Relaxed structures from a DFT study of Sc on Ti's site at the I2 stacking fault on (0001) in Ti (P63/mmc)

They can include metastable forms and reference structures, such as a clean host or a free molecule. Learned potentials proposed many of the starting structures, and made any amorphous part.

A guest at one site (ScTi119), relaxed in r2SCAN:
120
Lattice="8.8077 -5.0851 0 0 10.1703 0 -1.468 -0.8475 23.2781" pbc="T T T"
Ti 5.846 -3.376 2.274
Ti 4.404 -0.875 2.273
Ti 1.442 -0.833 2.277
Ti 7.363 -0.834 2.272
Ti 0 1.665 2.277
Ti 2.961 1.709 2.273
Ti 5.848 1.708 2.273
Ti 4.403 4.21 2.273
Ti 1.444 4.251 2.273
Ti 7.365 4.252 2.276
Ti 0 6.751 2.274
Ti 2.959 6.793 2.272
Ti 4.4 -2.541 4.623
Ti 7.333 -2.539 4.566
Ti 2.942 0.003 4.566
Ti 5.871 -0.001 4.562
Ti 1.474 2.546 4.566
Ti 4.406 2.544 4.623
Ti 7.339 2.535 4.566
Ti -0.001 5.081 4.623
Ti 2.935 5.085 4.562
Ti 5.865 5.088 4.566
Ti 1.468 7.62 4.566
Ti -0.001 -0.001 4.65
Ti 5.919 -3.419 6.919
Ti 1.548 -0.895 6.872
Ti 7.298 -0.857 6.915
Ti 4.415 -0.809 6.914
Ti 2.886 1.666 6.918
Ti 5.899 1.664 6.914
Ti -0.001 1.788 6.872
Ti 1.507 4.228 6.914
Ti 7.257 4.19 6.873
Ti 4.39 4.277 6.914
Ti 2.906 6.749 6.915
Ti -0.001 6.835 6.919
Ti 4.405 -2.544 9.227
Sc -0.001 0 9.209
Ti 4.401 2.541 9.227
Ti -0.001 5.087 9.227
Ti 7.309 -2.497 9.279
Ti 2.99 0.002 9.279
Ti 5.871 -0.001 9.276
Ti 7.313 2.493 9.278
Ti 1.497 2.589 9.279
Ti 2.935 5.085 9.276
Ti 5.815 5.087 9.278
Ti 1.492 7.578 9.279
Ti 2.937 -1.693 11.612
Ti 5.856 -1.697 11.617
Ti 7.35 0.837 11.617
Ti 4.412 0.862 11.617
Ti 0.002 3.39 11.612
Ti 2.953 3.39 11.617
Ti 5.873 3.391 11.612
Ti 1.459 5.92 11.617
Ti 4.4 5.947 11.617
Ti 7.313 -4.219 11.672
Ti 1.497 0.864 11.671
Ti 0.003 8.442 11.672
Ti 5.86 -3.382 13.965
Ti 7.337 -0.854 13.951
Ti 1.473 -0.849 13.961
Ti 4.401 -0.84 13.955
Ti 0.001 1.701 13.961
Ti 2.95 1.703 13.961
Ti 5.881 1.696 13.955
Ti 1.473 4.231 13.955
Ti 4.409 4.245 13.955
Ti 7.337 4.236 13.957
Ti 0.001 6.766 13.965
Ti 2.93 6.781 13.951
Ti 7.34 -4.244 16.294
Ti 2.938 -1.702 16.285
Ti 5.877 -1.689 16.287
Ti 7.339 0.839 16.287
Ti 1.476 0.852 16.293
Ti 4.401 0.852 16.287
Ti -0.005 3.395 16.285
Ti 2.938 3.385 16.287
Ti 5.878 3.394 16.285
Ti 1.476 5.935 16.287
Ti 4.396 5.936 16.287
Ti -0.005 8.479 16.294
Ti 5.872 -3.39 18.595
Ti 1.468 -0.847 18.594
Ti 4.404 -0.847 18.592
Ti 7.34 -0.848 18.608
Ti 0 1.695 18.594
Ti 2.937 1.695 18.61
Ti 5.872 1.696 18.593
Ti 1.468 4.238 18.592
Ti 4.405 4.238 18.593
Ti 7.34 4.237 18.61
Ti 0 6.78 18.595
Ti 2.936 6.78 18.608
Ti 7.34 -4.223 20.921
Ti 2.936 -1.68 20.918
Ti 5.859 -1.703 20.919
Ti 1.455 0.84 20.92
Ti 4.417 0.84 20.919
Ti 7.34 0.863 20.919
Ti 0.013 3.383 20.918
Ti 2.936 3.406 20.919
Ti 5.858 3.382 20.92
Ti 1.454 5.925 20.919
Ti 4.417 5.925 20.919
Ti 0.013 8.468 20.921
Ti 5.872 -3.391 23.242
Ti 1.467 -0.848 23.242
Ti 4.404 -0.847 23.24
Ti 7.34 -0.847 23.214
Ti -0.001 1.695 23.242
Ti 2.936 1.695 23.215
Ti 5.872 1.696 23.242
Ti 1.468 4.237 23.24
Ti 4.404 4.238 23.242
Ti 7.34 4.237 23.218
Ti 0 6.781 23.242
Ti 2.936 6.78 23.214

A guest at one site (ScTi119), relaxed in r2SCAN:
120
Lattice="8.8077 -5.0851 0 0 10.1703 0 -1.468 -0.8475 23.2781" pbc="T T T"
Ti 5.871 -3.39 2.254
Ti 1.463 -0.851 2.258
Ti 4.408 -0.851 2.258
Ti 7.34 -0.848 2.293
Ti -0.006 1.693 2.258
Ti 2.935 1.695 2.324
Ti 5.877 1.693 2.258
Ti 1.467 4.243 2.258
Ti 4.404 4.243 2.258
Ti 7.338 4.237 2.293
Ti 0 6.78 2.254
Ti 2.935 6.781 2.293
Ti 7.326 -2.559 4.58
Ti 4.423 -2.547 4.58
Ti 2.935 -0.074 4.563
Ti 0.026 0.015 4.585
Ti 5.844 0.015 4.585
Ti 7.352 2.527 4.58
Ti 1.403 2.579 4.563
Ti 4.467 2.579 4.563
Ti 0.006 5.104 4.58
Ti 2.935 5.053 4.585
Ti 5.864 5.104 4.58
Ti 1.447 7.623 4.58
Ti 5.87 -3.391 6.934
Ti 1.445 -0.89 6.929
Ti 4.424 -0.89 6.929
Ti 7.343 -0.851 6.915
Ti -0.049 1.696 6.929
Sc 2.935 1.694 6.895
Ti 5.918 1.696 6.929
Ti 7.334 4.234 6.915
Ti 1.442 4.277 6.929
Ti 4.428 4.277 6.929
Ti -0.001 6.779 6.934
Ti 2.935 6.785 6.915
Ti 4.397 -2.557 9.275
Ti 7.331 -2.534 9.275
Ti 0.003 0.002 9.267
Ti 2.937 -0.046 9.302
Ti 5.866 0.003 9.267
Ti 1.428 2.566 9.302
Ti 4.441 2.564 9.302
Ti 7.349 2.552 9.275
Ti -0.016 5.086 9.275
Ti 2.936 5.078 9.267
Ti 5.884 5.089 9.275
Ti 1.471 7.616 9.275
Ti 7.347 -4.233 11.618
Ti 2.937 -1.7 11.628
Ti 5.866 -1.691 11.612
Ti 1.468 0.847 11.618
Ti 4.406 0.847 11.623
Ti 7.335 0.853 11.617
Ti -0.004 3.393 11.628
Ti 2.937 3.392 11.623
Ti 5.878 3.394 11.623
Ti 1.468 5.926 11.612
Ti 4.406 5.926 11.617
Ti 0.008 8.479 11.618
Ti 5.873 -3.383 13.953
Ti 4.411 -0.851 13.958
Ti 1.469 -0.84 13.958
Ti 7.331 -0.848 13.956
Ti 0.007 1.693 13.958
Ti 2.931 1.692 13.957
Ti 5.873 1.703 13.958
Ti 1.469 4.245 13.958
Ti 4.412 4.235 13.958
Ti 7.339 4.237 13.956
Ti 0.007 6.778 13.953
Ti 2.931 6.773 13.956
Ti 7.341 -4.237 16.279
Ti 2.937 -1.695 16.281
Ti 5.873 -1.695 16.291
Ti 1.469 0.848 16.293
Ti 4.405 0.848 16.28
Ti 7.341 0.848 16.279
Ti 0 3.391 16.281
Ti 2.937 3.39 16.28
Ti 5.874 3.391 16.294
Ti 1.469 5.933 16.291
Ti 4.405 5.933 16.279
Ti 0.001 8.476 16.279
Ti 5.873 -3.401 18.594
Ti 1.469 -0.858 18.596
Ti 4.394 -0.842 18.595
Ti 7.35 -0.842 18.595
Ti -0.009 1.701 18.596
Ti 2.946 1.701 18.596
Ti 5.872 1.684 18.595
Ti 1.468 4.226 18.595
Ti 4.394 4.243 18.595
Ti 7.35 4.244 18.596
Ti -0.009 6.787 18.594
Ti 2.946 6.786 18.595
Ti 7.341 -4.237 20.922
Ti 2.935 -1.694 20.922
Ti 5.871 -1.695 20.901
Ti 1.468 0.847 20.905
Ti 4.403 0.848 20.922
Ti 7.34 0.848 20.92
Ti 0 3.388 20.922
Ti 2.936 3.389 20.922
Ti 5.872 3.39 20.902
Ti 1.468 5.932 20.901
Ti 4.404 5.933 20.92
Ti 0.001 8.476 20.922
Ti 5.872 -3.372 23.226
Ti 4.421 -0.857 23.227
Ti 7.324 -0.857 23.227
Ti 1.468 -0.825 23.234
Ti 0.019 1.684 23.234
Ti 2.916 1.684 23.234
Ti 5.871 1.713 23.227
Ti 4.419 4.228 23.227
Ti 7.323 4.228 23.227
Ti 1.468 4.257 23.227
Ti 0.016 6.772 23.226
Ti 2.92 6.771 23.227

A guest at one site (ScTi119), relaxed in r2SCAN:
120
Lattice="8.8077 -5.0851 0 0 10.1703 0 -1.468 -0.8475 23.2781" pbc="T T T"
Ti 5.884 -3.397 2.272
Ti 1.513 -0.874 2.251
Ti 4.416 -0.851 2.267
Ti 7.336 -0.835 2.267
Ti 0 1.747 2.251
Ti 2.923 1.687 2.272
Ti 5.862 1.685 2.267
Ti 4.391 4.234 2.267
Ti 7.294 4.211 2.251
Ti 1.471 4.25 2.267
Ti 0 6.795 2.272
Ti 2.945 6.77 2.267
Ti 4.403 -2.543 4.604
Ti 7.319 -2.501 4.587
Sc -0.001 0 4.614
Ti 2.981 -0.004 4.588
Ti 5.871 0 4.588
Ti 4.404 2.542 4.604
Ti 7.312 2.504 4.587
Ti 1.487 2.584 4.588
Ti -0.001 5.084 4.604
Ti 2.935 5.085 4.588
Ti 5.825 5.081 4.587
Ti 1.494 7.589 4.587
Ti 5.904 -3.41 6.934
Ti 4.417 -0.832 6.939
Ti 7.318 -0.844 6.939
Ti 2.902 1.675 6.934
Ti 5.877 1.674 6.939
Ti 1.488 4.241 6.939
Ti 4.389 4.253 6.939
Ti -0.001 6.818 6.934
Ti 2.928 6.76 6.939
Ti 1.54 -0.89 6.955
Ti -0.001 1.779 6.955
Ti 7.266 4.195 6.954
Ti -0.001 -0.001 9.198
Ti 4.403 -2.543 9.252
Ti 7.335 -2.54 9.283
Ti 2.939 0.001 9.283
Ti 5.871 -0.001 9.292
Ti 1.47 2.545 9.283
Ti 4.402 2.542 9.252
Ti 7.338 2.537 9.283
Ti -0.001 5.085 9.252
Ti 2.935 5.085 9.292
Ti 5.866 5.086 9.283
Ti 1.468 7.622 9.283
Ti 7.349 -4.243 11.608
Ti 2.946 -1.701 11.621
Ti 5.869 -1.698 11.622
Ti 1.461 0.844 11.608
Ti 7.346 0.846 11.622
Ti 4.403 0.854 11.622
Ti 0 3.402 11.621
Ti 2.941 3.386 11.622
Ti 5.864 3.386 11.621
Ti 1.464 5.932 11.622
Ti 4.405 5.939 11.622
Ti 0 8.486 11.608
Ti 1.468 -0.847 13.948
Ti 0.001 1.695 13.948
Ti 5.877 -3.392 13.951
Ti 4.405 -0.848 13.954
Ti 7.342 -0.846 13.957
Ti 2.933 1.693 13.953
Ti 5.872 1.696 13.954
Ti 1.468 4.239 13.954
Ti 4.404 4.237 13.954
Ti 7.342 4.239 13.951
Ti 0.001 6.786 13.951
Ti 2.938 6.781 13.957
Ti 7.341 -4.234 16.281
Ti 2.935 -1.69 16.281
Ti 5.869 -1.698 16.281
Ti 1.465 0.846 16.28
Ti 4.408 0.847 16.281
Ti 7.341 0.852 16.281
Ti 0.004 3.387 16.281
Ti 2.937 3.394 16.281
Ti 5.871 3.39 16.282
Ti 1.464 5.931 16.281
Ti 4.408 5.931 16.281
Ti 0.004 8.475 16.281
Ti 5.874 -3.391 18.595
Ti 1.467 -0.848 18.595
Ti 4.404 -0.847 18.593
Ti 7.34 -0.847 18.585
Ti -0.001 1.694 18.595
Ti 2.935 1.695 18.585
Ti 5.872 1.697 18.595
Ti 1.468 4.238 18.593
Ti 4.405 4.237 18.595
Ti 7.34 4.238 18.589
Ti 0 6.782 18.595
Ti 2.937 6.78 18.585
Ti 7.34 -4.251 20.917
Ti 2.935 -1.704 20.91
Ti 5.88 -1.691 20.909
Ti 7.34 0.838 20.911
Ti 1.477 0.853 20.911
Ti 4.397 0.853 20.91
Ti -0.008 3.394 20.91
Ti 2.937 3.381 20.91
Ti 5.883 3.397 20.917
Ti 1.475 5.938 20.909
Ti 4.395 5.938 20.911
Ti -0.011 8.482 20.917
Ti 5.868 -3.387 23.219
Ti 1.473 -0.846 23.22
Ti 4.404 -0.847 23.214
Ti 7.34 -0.848 23.234
Ti 0.004 1.698 23.22
Ti 2.936 1.695 23.235
Ti 5.871 1.69 23.22
Ti 1.468 4.238 23.214
Ti 4.399 4.24 23.22
Ti 0.001 6.775 23.219
Ti 2.935 6.78 23.234
Ti -1.468 -0.848 23.267

A guest at one site (ScTi119), relaxed in r2SCAN:
120
Lattice="8.8077 -5.0851 0 0 10.1703 0 -1.468 -0.8475 23.2781" pbc="T T T"
Ti 5.871 -3.39 2.283
Ti 1.449 -0.889 2.283
Ti 4.421 -0.889 2.283
Ti 7.339 -0.848 2.273
Ti -0.045 1.699 2.283
Sc 2.935 1.695 2.27
Ti 5.916 1.7 2.283
Ti 7.339 4.237 2.274
Ti 1.441 4.273 2.283
Ti 4.43 4.274 2.283
Ti 0 6.78 2.283
Ti 2.935 6.78 2.273
Ti 4.406 -2.556 4.605
Ti 7.326 -2.539 4.605
Ti 2.935 -0.051 4.626
Ti 0.011 0.006 4.602
Ti 5.859 0.006 4.601
Ti 7.352 2.546 4.605
Ti 1.423 2.568 4.626
Ti 4.447 2.568 4.626
Ti -0.011 5.094 4.605
Ti 2.935 5.071 4.601
Ti 5.881 5.094 4.605
Ti 1.464 7.614 4.605
Ti 5.871 -3.391 6.942
Ti 1.461 -0.851 6.937
Ti 4.408 -0.851 6.937
Ti 7.34 -0.849 6.931
Ti -0.006 1.691 6.937
Ti 2.935 1.695 6.898
Ti 5.876 1.691 6.937
Ti 1.467 4.243 6.937
Ti 4.402 4.244 6.937
Ti 7.338 4.236 6.93
Ti -0.001 6.78 6.942
Ti 2.935 6.781 6.931
Ti 4.404 -2.543 9.271
Ti 7.337 -2.541 9.271
Ti -0.003 -0.002 9.272
Ti 2.933 0.007 9.264
Ti 5.875 -0.005 9.271
Ti 1.473 2.537 9.264
Ti 4.399 2.54 9.264
Ti 7.337 2.544 9.271
Ti 0 5.085 9.271
Ti 2.933 5.091 9.271
Ti 5.872 5.082 9.271
Ti 1.468 7.624 9.271
Ti 7.341 -4.238 11.614
Ti 2.937 -1.693 11.611
Ti 5.874 -1.694 11.623
Ti 1.47 0.849 11.619
Ti 4.404 0.849 11.609
Ti 7.341 0.847 11.613
Ti 0.002 3.39 11.611
Ti 2.937 3.389 11.609
Ti 5.872 3.39 11.62
Ti 1.47 5.934 11.623
Ti 4.404 5.934 11.613
Ti 0 8.476 11.614
Ti 4.395 -0.841 13.949
Ti 5.872 1.684 13.949
Ti 1.47 4.227 13.949
Ti 4.395 4.243 13.949
Ti 5.873 -3.4 13.951
Ti 1.469 -0.857 13.95
Ti 7.352 -0.842 13.951
Ti -0.007 1.701 13.95
Ti 2.946 1.701 13.95
Ti 7.349 4.243 13.951
Ti -0.008 6.787 13.951
Ti 2.947 6.788 13.951
Ti 7.342 -4.236 16.285
Ti 2.935 -1.693 16.284
Ti 5.872 -1.694 16.265
Ti 1.469 0.848 16.269
Ti 4.404 0.849 16.284
Ti 7.34 0.848 16.283
Ti 0.001 3.389 16.284
Ti 2.937 3.389 16.284
Ti 5.873 3.391 16.265
Ti 1.468 5.932 16.265
Ti 4.405 5.933 16.283
Ti 0.002 8.477 16.285
Ti 5.873 -3.373 18.587
Ti 4.42 -0.856 18.587
Ti 7.326 -0.856 18.587
Ti 1.468 -0.827 18.594
Ti 0.018 1.685 18.594
Ti 2.919 1.685 18.594
Ti 5.872 1.712 18.587
Ti 4.418 4.229 18.587
Ti 7.325 4.229 18.587
Ti 1.468 4.255 18.587
Ti 0.015 6.773 18.587
Ti 2.922 6.773 18.587
Ti 7.334 -4.24 20.898
Ti 2.941 -1.699 20.898
Ti 5.873 -1.696 20.928
Ti 4.409 0.845 20.898
Ti 7.34 0.848 20.893
Ti -0.001 3.396 20.898
Ti 2.937 3.396 20.898
Ti 5.871 3.389 20.928
Ti 1.468 5.934 20.928
Ti 4.404 5.933 20.893
Ti -0.005 8.472 20.898
Ti 1.468 0.848 20.962
Ti 2.951 -3.396 23.222
Ti 5.859 -3.401 23.222
Ti 1.468 -0.915 23.202
Ti -1.444 -0.834 23.227
Ti 4.379 -0.834 23.227
Ti -0.058 1.729 23.202
Ti 2.994 1.729 23.202
Ti 5.884 1.684 23.222
Ti 1.468 4.209 23.227
Ti -1.465 4.254 23.222
Ti 4.401 4.254 23.222
Ti -0.016 6.775 23.222

A guest at one site (ScTi119), relaxed in r2SCAN:
120
Lattice="8.8077 -5.0851 0 0 10.1703 0 -1.468 -0.8475 23.2781" pbc="T T T"
Ti 5.891 -3.402 2.288
Ti 1.521 -0.878 2.311
Ti 4.416 -0.843 2.292
Ti 7.329 -0.839 2.292
Ti 2.916 1.684 2.288
Ti 5.87 1.681 2.292
Ti 0 1.756 2.311
Ti 1.478 4.246 2.292
Ti 4.391 4.243 2.292
Ti 7.286 4.207 2.311
Ti 0 6.803 2.288
Ti 2.938 6.766 2.292
Ti 4.402 -2.543 4.588
Ti 7.334 -2.54 4.611
Ti -0.001 0 4.555
Ti 2.941 0.002 4.611
Ti 5.871 0 4.617
Ti 1.472 2.546 4.611
Ti 4.404 2.543 4.588
Ti 7.338 2.536 4.611
Ti -0.001 5.084 4.588
Ti 2.935 5.085 4.617
Ti 5.866 5.087 4.611
Ti 1.468 7.621 4.611
Ti 5.858 -3.383 6.933
Ti 4.403 -0.862 6.933
Ti 1.452 -0.839 6.926
Ti 7.351 -0.841 6.933
Ti -0.001 1.677 6.926
Ti 2.948 1.702 6.932
Ti 5.858 1.701 6.933
Ti 1.455 4.244 6.933
Ti 4.403 4.223 6.933
Ti 7.354 4.246 6.927
Ti -0.001 6.765 6.933
Ti 2.947 6.786 6.933
Ti 4.404 -2.544 9.274
Ti 7.34 -2.544 9.262
Ti -0.001 0 9.27
Ti 2.934 -0.001 9.261
Ti 5.871 -0.001 9.264
Ti 1.466 2.542 9.261
Ti 4.402 2.542 9.274
Ti 7.339 2.542 9.262
Ti -0.001 5.086 9.274
Ti 2.935 5.084 9.264
Ti 5.871 5.084 9.262
Ti 1.466 7.628 9.262
Ti 7.338 -4.234 11.611
Ti 2.935 -1.692 11.611
Ti 5.873 -1.695 11.612
Ti 1.469 0.848 11.61
Ti 4.406 0.844 11.612
Ti 7.338 0.851 11.612
Ti 0.002 3.387 11.611
Ti 2.934 3.394 11.612
Ti 5.873 3.391 11.613
Ti 1.469 5.934 11.612
Ti 4.406 5.929 11.612
Ti 0.002 8.472 11.611
Ti 5.875 -3.391 13.949
Ti 1.467 -0.848 13.949
Ti 4.405 -0.847 13.948
Ti 7.341 -0.846 13.942
Ti 0 1.695 13.949
Ti 2.936 1.695 13.941
Ti 5.872 1.697 13.95
Ti 1.469 4.239 13.948
Ti 4.406 4.237 13.95
Ti 7.341 4.238 13.945
Ti 0.001 6.783 13.949
Ti 2.938 6.78 13.942
Ti 7.341 -4.252 16.28
Ti 2.936 -1.705 16.272
Ti 5.882 -1.69 16.272
Ti 7.34 0.836 16.273
Ti 1.479 0.854 16.273
Ti 4.396 0.854 16.273
Ti -0.009 3.395 16.272
Ti 2.937 3.38 16.273
Ti 5.886 3.398 16.28
Ti 1.477 5.939 16.272
Ti 4.394 5.939 16.273
Ti -0.012 8.483 16.28
Ti 5.868 -3.387 18.578
Ti 1.473 -0.845 18.578
Ti 4.404 -0.847 18.572
Ti 7.34 -0.848 18.599
Ti 0.005 1.698 18.578
Ti 2.937 1.696 18.599
Ti 5.872 1.69 18.578
Ti 1.468 4.238 18.572
Ti 4.399 4.24 18.578
Ti 7.34 4.238 18.633
Ti 0.001 6.775 18.578
Ti 2.936 6.781 18.599
Ti 7.34 -4.177 20.888
Ti 2.949 -1.691 20.905
Ti 5.862 -1.686 20.905
Ti 1.449 0.837 20.91
Ti 4.401 0.834 20.905
Ti 7.34 0.87 20.91
Ti 0.01 3.399 20.905
Ti 2.923 3.394 20.905
Ti 5.82 3.36 20.888
Ti 1.471 5.92 20.905
Ti 4.423 5.922 20.91
Ti 0.053 8.445 20.888
Ti 5.853 -3.349 23.234
Ti 1.513 -0.852 23.234
Ti 4.404 -0.847 23.235
Ti 7.34 -0.848 23.235
Ti 0.019 1.736 23.234
Ti 2.937 1.695 23.235
Ti 5.846 1.658 23.234
Ti 1.468 4.238 23.235
Ti 4.359 4.233 23.234
Sc 7.34 4.238 23.235
Ti 0.026 6.744 23.234
Ti 2.936 6.781 23.235
